Relaxed surfaces of HfTi2Sr4O10 (P21)

Miller indices refer to the conventional cell with roughly a = 5.6 Å, b = 5.6 Å, c = 14.5 Å, beta = 101.0°. A slab's termination, or an adsorbate's site, needn't be the most stable one. Unless it was free, the lattice is the bulk crystal's, which may come from another functional.

A (001) slab (2 Hf, 20 O, 8 Sr and 4 Ti atoms), relaxed in r2SCAN:
34
Lattice="5.6008 0 0 0 5.6123 0 0 0 27.498" pbc="T T F"
O 4.276 2.958 7.706
O 1.471 5.468 7.819
Sr 1.357 2.861 7.924
Sr 4.15 5.554 7.927
O 5.43 1.119 9.682
O 2.551 1.598 9.683
Ti 1.412 5.611 9.705
Hf 4.215 2.803 9.762
O 0.308 4.003 9.861
O 3.033 4.482 9.869
O 1.425 0.102 11.789
O 4.235 2.654 11.828
Sr 4.245 0.035 11.865
Sr 1.442 2.829 11.86
Ti 1.44 0.079 13.703
O 2.803 4.135 13.669
O 5.586 4.225 13.666
O 2.874 1.329 13.829
O 0.092 1.419 13.832
Ti 4.237 2.885 13.795
Sr 4.235 0.023 15.638
Sr 1.432 2.841 15.633
O 4.252 2.908 15.709
O 1.442 5.46 15.67
O 5.369 1.197 17.637
O 2.644 1.676 17.629
Hf 1.462 5.609 17.736
Ti 4.265 2.805 17.793
O 0.248 3.925 17.816
O 3.126 4.404 17.815
Sr 4.32 0.055 19.574
Sr 1.527 2.748 19.571
O 4.206 2.661 19.679
O 1.402 0.151 19.792

A (001) slab with CO added as an adsorbate (1 C, 4 Hf, 41 O, 16 Sr and 8 Ti atoms), relaxed in r2SCAN with the first 34 atoms held:
70
Lattice="5.6008 5.6123 0 -5.6008 5.6123 0 0 0 27.498" pbc="T T F"
O -1.325 2.958 6.456
O -1.325 8.57 6.456
O -4.13 5.468 6.569
O 1.471 5.468 6.569
Sr 1.357 2.861 6.674
Sr -1.451 5.554 6.677
Sr 4.15 5.554 6.677
Sr 1.357 8.473 6.674
O -0.171 1.119 8.432
O -0.171 6.731 8.432
O -3.05 7.21 8.433
O 2.551 7.21 8.433
Hf -1.386 2.803 8.512
Ti -4.189 5.611 8.455
Ti 1.412 5.611 8.455
Hf -1.386 8.415 8.512
O 0.308 4.003 8.611
O -2.568 4.482 8.619
O 3.033 4.482 8.619
O 0.308 9.616 8.611
O -4.176 5.714 10.539
O 1.425 5.714 10.539
O -1.365 2.654 10.578
Sr 1.442 2.829 10.61
Sr -1.355 5.647 10.615
Sr 4.245 5.647 10.615
O -1.365 8.266 10.578
Sr 1.442 8.442 10.61
O -2.798 4.135 12.419
O 2.803 4.135 12.419
O -0.015 4.225 12.416
O -0.015 9.837 12.416
Ti -4.161 5.691 12.453
Ti 1.44 5.691 12.453
Ti -1.361 2.891 12.485
O 0.092 7.034 12.54
Ti -1.364 8.488 12.535
O 0.082 1.436 12.599
O -2.731 6.945 12.552
O 2.889 6.96 12.598
Sr 1.484 2.852 14.421
O -4.116 5.445 14.411
O 1.383 5.468 14.4
Sr 4.236 5.571 14.402
Sr -1.371 5.702 14.411
Sr 1.371 8.448 14.393
O -1.337 8.477 14.425
O -1.326 3.009 14.489
O -0.237 1.219 16.323
Ti -1.343 2.795 16.307
O 2.663 7.305 16.297
O 3.107 4.392 16.447
O -0.235 6.826 16.412
O -2.937 7.267 16.371
Hf -4.135 5.61 16.527
Hf 1.45 5.615 16.523
Ti -1.354 8.409 16.572
O 0.221 9.556 16.55
O 0.205 3.929 16.673
O -2.484 4.346 16.723
Sr 4.308 5.472 18.357
O -1.445 8.367 18.437
Sr 1.637 8.411 18.39
Sr 1.428 2.738 18.477
O -4.287 5.815 18.518
Sr -1.28 5.787 18.481
O 1.561 5.849 18.498
O -1.366 2.292 18.62
C -1.529 3.286 19.513
O -0.449 3.745 19.988

A (001) slab with CO added as an adsorbate (1 C, 4 Hf, 41 O, 16 Sr and 8 Ti atoms), relaxed in r2SCAN with the first 34 atoms held:
70
Lattice="5.6008 5.6123 0 -5.6008 5.6123 0 0 0 27.498" pbc="T T F"
O -1.325 2.958 6.456
O -1.325 8.57 6.456
O -4.13 5.468 6.569
O 1.471 5.468 6.569
Sr 1.357 2.861 6.674
Sr -1.451 5.554 6.677
Sr 4.15 5.554 6.677
Sr 1.357 8.473 6.674
O -0.171 1.119 8.432
O -0.171 6.731 8.432
O -3.05 7.21 8.433
O 2.551 7.21 8.433
Hf -1.386 2.803 8.512
Ti -4.189 5.611 8.455
Ti 1.412 5.611 8.455
Hf -1.386 8.415 8.512
O 0.308 4.003 8.611
O -2.568 4.482 8.619
O 3.033 4.482 8.619
O 0.308 9.616 8.611
O -4.176 5.714 10.539
O 1.425 5.714 10.539
O -1.365 2.654 10.578
Sr 1.442 2.829 10.61
Sr -1.355 5.647 10.615
Sr 4.245 5.647 10.615
O -1.365 8.266 10.578
Sr 1.442 8.442 10.61
O -2.798 4.135 12.419
O 2.803 4.135 12.419
O -0.015 4.225 12.416
O -0.015 9.837 12.416
Ti -4.161 5.691 12.453
Ti 1.44 5.691 12.453
O 0.087 1.415 12.583
Ti -1.353 2.887 12.566
O -2.73 6.942 12.575
O 2.867 6.932 12.622
O 0.099 7.017 12.622
Ti -1.377 8.505 12.562
Sr 1.431 2.795 14.401
O 1.452 5.378 14.448
O -4.157 5.483 14.422
Sr -1.397 5.629 14.394
Sr 4.261 5.626 14.421
Sr 1.425 8.484 14.393
O -1.3 2.933 14.465
O -1.394 8.54 14.453
O -0.232 6.792 16.344
O 2.626 7.287 16.343
O -0.217 1.221 16.417
Hf 1.458 5.614 16.399
O -2.963 7.286 16.401
Hf -4.144 5.617 16.487
O 0.216 9.559 16.511
Ti -1.342 2.784 16.612
O -2.498 4.386 16.567
Ti -1.337 8.393 16.596
O 3.083 4.407 16.709
O 0.236 3.984 16.771
Sr 1.538 8.564 18.345
O -1.491 2.602 18.437
Sr -1.249 5.593 18.389
O -1.293 8.198 18.415
Sr 1.558 2.621 18.465
Sr 4.319 5.623 18.468
O -4.198 5.653 18.555
O 1.4 6.119 18.644
C 1.252 5.131 19.563
O 2.345 4.676 19.997

A (001) slab with CO added as an adsorbate (1 C, 4 Hf, 41 O, 16 Sr and 8 Ti atoms), relaxed in r2SCAN with the first 34 atoms held:
70
Lattice="5.6008 5.6123 0 -5.6008 5.6123 0 0 0 27.498" pbc="T T F"
O -1.325 2.958 6.456
O -1.325 8.57 6.456
O -4.13 5.468 6.569
O 1.471 5.468 6.569
Sr 1.357 2.861 6.674
Sr -1.451 5.554 6.677
Sr 4.15 5.554 6.677
Sr 1.357 8.473 6.674
O -0.171 1.119 8.432
O -0.171 6.731 8.432
O -3.05 7.21 8.433
O 2.551 7.21 8.433
Hf -1.386 2.803 8.512
Ti -4.189 5.611 8.455
Ti 1.412 5.611 8.455
Hf -1.386 8.415 8.512
O 0.308 4.003 8.611
O -2.568 4.482 8.619
O 3.033 4.482 8.619
O 0.308 9.616 8.611
O -4.176 5.714 10.539
O 1.425 5.714 10.539
O -1.365 2.654 10.578
Sr 1.442 2.829 10.61
Sr -1.355 5.647 10.615
Sr 4.245 5.647 10.615
O -1.365 8.266 10.578
Sr 1.442 8.442 10.61
O -2.798 4.135 12.419
O 2.803 4.135 12.419
O -0.015 4.225 12.416
O -0.015 9.837 12.416
Ti -4.161 5.691 12.453
Ti 1.44 5.691 12.453
O -2.724 6.927 12.548
O 0.1 1.416 12.573
Ti -1.351 2.877 12.553
O 2.877 6.931 12.584
O 0.1 7.035 12.582
Ti -1.376 8.489 12.552
Sr 1.443 2.849 14.415
O -1.319 2.855 14.449
O 1.424 5.464 14.423
O -4.139 5.568 14.445
Sr -1.332 5.638 14.391
Sr 4.208 5.664 14.428
Sr 1.458 8.434 14.372
O -1.43 8.428 14.457
Hf -4.162 5.595 16.414
O 2.651 7.271 16.367
O 0.291 9.495 16.401
O -0.228 1.158 16.541
O -2.458 4.438 16.485
O 3.126 4.397 16.528
Hf 1.445 5.614 16.477
O -0.228 6.802 16.459
Ti -1.352 2.833 16.607
O 0.265 3.903 16.565
Ti -1.326 8.454 16.589
O -2.965 7.237 16.682
Sr 1.422 8.286 18.335
O -1.522 2.781 18.426
Sr -1.365 5.679 18.392
O -1.238 8.488 18.429
Sr 1.61 3.058 18.489
Sr 4.241 5.726 18.462
O 1.486 5.66 18.555
O -4.275 5.151 18.655
C -4.376 6.156 19.56
O -3.265 6.566 19.993

A (001) slab with CO added as an adsorbate (1 C, 4 Hf, 41 O, 16 Sr and 8 Ti atoms), relaxed in r2SCAN with the first 34 atoms held:
70
Lattice="5.6008 5.6123 0 -5.6008 5.6123 0 0 0 27.498" pbc="T T F"
O -1.325 2.958 6.456
O -1.325 8.57 6.456
O -4.13 5.468 6.569
O 1.471 5.468 6.569
Sr 1.357 2.861 6.674
Sr -1.451 5.554 6.677
Sr 4.15 5.554 6.677
Sr 1.357 8.473 6.674
O -0.171 1.119 8.432
O -0.171 6.731 8.432
O -3.05 7.21 8.433
O 2.551 7.21 8.433
Hf -1.386 2.803 8.512
Ti -4.189 5.611 8.455
Ti 1.412 5.611 8.455
Hf -1.386 8.415 8.512
O 0.308 4.003 8.611
O -2.568 4.482 8.619
O 3.033 4.482 8.619
O 0.308 9.616 8.611
O -4.176 5.714 10.539
O 1.425 5.714 10.539
O -1.365 2.654 10.578
Sr 1.442 2.829 10.61
Sr -1.355 5.647 10.615
Sr 4.245 5.647 10.615
O -1.365 8.266 10.578
Sr 1.442 8.442 10.61
O -2.798 4.135 12.419
O 2.803 4.135 12.419
O -0.015 4.225 12.416
O -0.015 9.837 12.416
Ti -4.161 5.691 12.453
Ti 1.44 5.691 12.453
Ti -1.364 2.882 12.547
Ti -1.365 8.497 12.548
O 0.092 1.419 12.58
O -2.725 6.942 12.581
O 2.874 6.94 12.581
O 0.094 7.03 12.589
Sr 1.428 2.837 14.382
O -4.163 5.461 14.416
O 1.449 5.458 14.428
Sr -1.368 5.631 14.389
Sr 4.238 5.634 14.393
Sr 1.433 8.454 14.385
O -1.346 2.901 14.456
O -1.351 8.527 14.459
O -0.224 1.203 16.394
O -0.231 6.808 16.388
O -2.957 7.289 16.373
O 2.639 7.289 16.392
O -2.474 4.403 16.547
Hf -4.139 5.608 16.478
Hf 1.461 5.609 16.477
Ti -1.337 8.414 16.549
Ti -1.334 2.802 16.553
O 0.251 3.928 16.569
O 3.122 4.406 16.591
O 0.247 9.54 16.562
Sr 1.528 2.735 18.323
Sr -1.304 5.66 18.333
Sr 1.526 8.389 18.326
O -1.395 2.68 18.428
Sr 4.345 5.651 18.365
O -1.39 8.265 18.424
O -4.173 5.744 18.536
O 1.359 5.767 18.563
C 2.432 5.529 20.551
O 1.607 5.501 21.338

A (001) slab (4 Hf, 40 O, 16 Sr and 8 Ti atoms), relaxed in r2SCAN with the first 34 atoms held:
68
Lattice="5.6008 5.6123 0 -5.6008 5.6123 0 0 0 27.498" pbc="T T F"
O -1.325 2.958 6.456
O -1.325 8.57 6.456
O -4.13 5.468 6.569
O 1.471 5.468 6.569
Sr 1.357 2.861 6.674
Sr -1.451 5.554 6.677
Sr 4.15 5.554 6.677
Sr 1.357 8.473 6.674
O -0.171 1.119 8.432
O -0.171 6.731 8.432
O -3.05 7.21 8.433
O 2.551 7.21 8.433
Hf -1.386 2.803 8.512
Ti -4.189 5.611 8.455
Ti 1.412 5.611 8.455
Hf -1.386 8.415 8.512
O 0.308 4.003 8.611
O -2.568 4.482 8.619
O 3.033 4.482 8.619
O 0.308 9.616 8.611
O -4.176 5.714 10.539
O 1.425 5.714 10.539
O -1.365 2.654 10.578
Sr 1.442 2.829 10.61
Sr -1.355 5.647 10.615
Sr 4.245 5.647 10.615
O -1.365 8.266 10.578
Sr 1.442 8.442 10.61
O -2.798 4.135 12.419
O 2.803 4.135 12.419
O -0.015 4.225 12.416
O -0.015 9.837 12.416
Ti -4.161 5.691 12.453
Ti 1.44 5.691 12.453
Ti -1.364 2.882 12.544
Ti -1.364 8.495 12.545
O 0.093 1.42 12.58
O -2.725 6.942 12.579
O 2.876 6.942 12.579
O 0.093 7.033 12.58
Sr 1.431 2.842 14.381
O -4.16 5.462 14.42
O 1.441 5.463 14.419
Sr -1.365 5.636 14.387
Sr 4.234 5.636 14.387
Sr 1.43 8.453 14.382
O -1.344 2.903 14.459
O -1.345 8.515 14.457
O -0.23 1.196 16.393
O -0.231 6.808 16.392
O -2.956 7.287 16.377
O 2.646 7.288 16.378
Ti -1.337 2.805 16.54
Hf -4.141 5.607 16.485
Hf 1.461 5.608 16.486
Ti -1.338 8.415 16.543
O 0.25 3.924 16.563
O -2.472 4.404 16.556
O 3.129 4.405 16.555
O 0.25 9.536 16.565
Sr 1.523 2.746 18.32
Sr -1.29 5.664 18.323
Sr 4.31 5.665 18.323
Sr 1.529 8.363 18.321
O -1.394 2.67 18.429
O -1.398 8.278 18.428
O -4.182 5.756 18.543
O 1.417 5.759 18.543

A (001) slab (4 Hf, 40 O, 16 Sr and 8 Ti atoms), relaxed in HSE06+D4 with the first 34 atoms held:
68
Lattice="5.6008 5.6123 0 -5.6008 5.6123 0 0 0 27.498" pbc="T T F"
O -1.325 2.958 6.456
O -1.325 8.57 6.456
O -4.13 5.468 6.569
O 1.471 5.468 6.569
Sr 1.357 2.861 6.674
Sr -1.451 5.554 6.677
Sr 4.15 5.554 6.677
Sr 1.357 8.473 6.674
O -0.171 1.119 8.432
O -0.171 6.731 8.432
O -3.05 7.21 8.433
O 2.551 7.21 8.433
Hf -1.386 2.803 8.512
Ti -4.189 5.611 8.455
Ti 1.412 5.611 8.455
Hf -1.386 8.415 8.512
O 0.308 4.003 8.611
O -2.568 4.482 8.619
O 3.033 4.482 8.619
O 0.308 9.616 8.611
O -4.176 5.714 10.539
O 1.425 5.714 10.539
O -1.365 2.654 10.578
Sr 1.442 2.829 10.61
Sr -1.355 5.647 10.615
Sr 4.245 5.647 10.615
O -1.365 8.266 10.578
Sr 1.442 8.442 10.61
O -2.798 4.135 12.419
O 2.803 4.135 12.419
O -0.015 4.225 12.416
O -0.015 9.837 12.416
Ti -4.161 5.691 12.453
Ti 1.44 5.691 12.453
Ti -1.364 2.893 12.528
Ti -1.364 8.505 12.528
O 0.093 1.414 12.571
O -2.733 6.941 12.568
O 2.868 6.941 12.568
O 0.093 7.026 12.571
Sr 1.428 2.843 14.343
Sr -1.368 5.64 14.348
Sr 4.233 5.64 14.348
Sr 1.428 8.455 14.343
O -1.345 2.911 14.421
O -4.158 5.449 14.382
O 1.443 5.449 14.382
O -1.345 8.524 14.421
O -0.225 1.206 16.321
O -0.225 6.818 16.321
O -2.949 7.285 16.312
O 2.652 7.285 16.312
Hf -4.134 5.608 16.436
Hf 1.466 5.608 16.436
Ti -1.331 2.804 16.486
O 0.242 3.929 16.522
O -2.475 4.398 16.519
O 3.126 4.398 16.519
Ti -1.331 8.416 16.486
O 0.242 9.541 16.522
Sr 1.542 2.737 18.242
Sr -1.265 5.681 18.246
Sr 4.336 5.681 18.246
Sr 1.542 8.35 18.242
O -1.402 2.641 18.347
O -1.402 8.254 18.347
O -4.209 5.789 18.48
O 1.391 5.789 18.48

A (001) slab with CO added as an adsorbate (1 C, 4 Hf, 41 O, 16 Sr and 8 Ti atoms), relaxed in HSE06+D4 with the first 34 atoms held:
70
Lattice="5.6008 5.6123 0 -5.6008 5.6123 0 0 0 27.498" pbc="T T F"
O -1.325 2.958 6.456
O -1.325 8.57 6.456
O -4.13 5.468 6.569
O 1.471 5.468 6.569
Sr 1.357 2.861 6.674
Sr -1.451 5.554 6.677
Sr 4.15 5.554 6.677
Sr 1.357 8.473 6.674
O -0.171 1.119 8.432
O -0.171 6.731 8.432
O -3.05 7.21 8.433
O 2.551 7.21 8.433
Hf -1.386 2.803 8.512
Ti -4.189 5.611 8.455
Ti 1.412 5.611 8.455
Hf -1.386 8.415 8.512
O 0.308 4.003 8.611
O -2.568 4.482 8.619
O 3.033 4.482 8.619
O 0.308 9.616 8.611
O -4.176 5.714 10.539
O 1.425 5.714 10.539
O -1.365 2.654 10.578
Sr 1.442 2.829 10.61
Sr -1.355 5.647 10.615
Sr 4.245 5.647 10.615
O -1.365 8.266 10.578
Sr 1.442 8.442 10.61
O -2.798 4.135 12.419
O 2.803 4.135 12.419
O -0.015 4.225 12.416
O -0.015 9.837 12.416
Ti -4.161 5.691 12.453
Ti 1.44 5.691 12.453
Ti -1.377 2.903 12.544
Ti -1.352 8.509 12.548
O 0.102 1.397 12.609
O -2.741 6.928 12.608
O 2.864 6.939 12.565
O 0.089 7.021 12.572
O -1.389 2.93 14.417
Sr 1.422 2.874 14.355
O -4.148 5.37 14.409
O 1.443 5.472 14.385
Sr -1.345 5.633 14.381
Sr 4.201 5.632 14.356
Sr 1.429 8.412 14.36
O -1.298 8.545 14.428
O -0.229 1.184 16.284
O -2.97 7.281 16.281
O 2.64 7.284 16.333
Hf -4.14 5.616 16.353
Hf 1.457 5.62 16.439
O -0.215 6.839 16.356
Ti -1.333 2.776 16.535
O 0.208 3.951 16.473
O 3.098 4.378 16.518
Ti -1.337 8.397 16.552
O -2.523 4.4 16.659
O 0.227 9.597 16.716
O -1.312 2.566 18.334
Sr 1.557 2.952 18.271
Sr 4.355 5.595 18.319
Sr -1.271 5.627 18.39
O -1.498 8.203 18.354
Sr 1.582 8.24 18.388
O 1.408 5.667 18.496
O -4.213 6.131 18.58
C -4.352 5.14 19.482
O -3.262 4.692 19.911
